Relaxed surfaces of Ge7Se (Cmcm)

Miller indices refer to the conventional cell with roughly a = 3.9 Å, b = 49.0 Å, c = 4.0 Å. A slab's termination, or an adsorbate's site, needn't be the most stable one. Unless it was free, the lattice is the bulk crystal's, which may come from another functional.

A (010) slab (14 Ge and 2 Se atoms), relaxed in r2SCAN:
16
Lattice="3.9277 0 0 0 4.0388 0 0 0 35.3113" pbc="T T F"
Se 0 3.029 6.957
Ge 1.964 3.029 8.409
Ge 1.964 1.01 9.801
Ge 0 1.01 11.241
Ge 0 3.029 12.653
Ge 1.964 3.029 14.097
Ge 1.964 1.01 15.506
Ge 0 1.01 16.952
Ge 0 3.029 18.36
Ge 1.964 3.029 19.805
Ge 1.964 1.01 21.214
Ge 0 1.01 22.658
Ge 0 3.029 24.07
Ge 1.964 3.029 25.51
Ge 1.964 1.01 26.903
Se 0 1.01 28.354
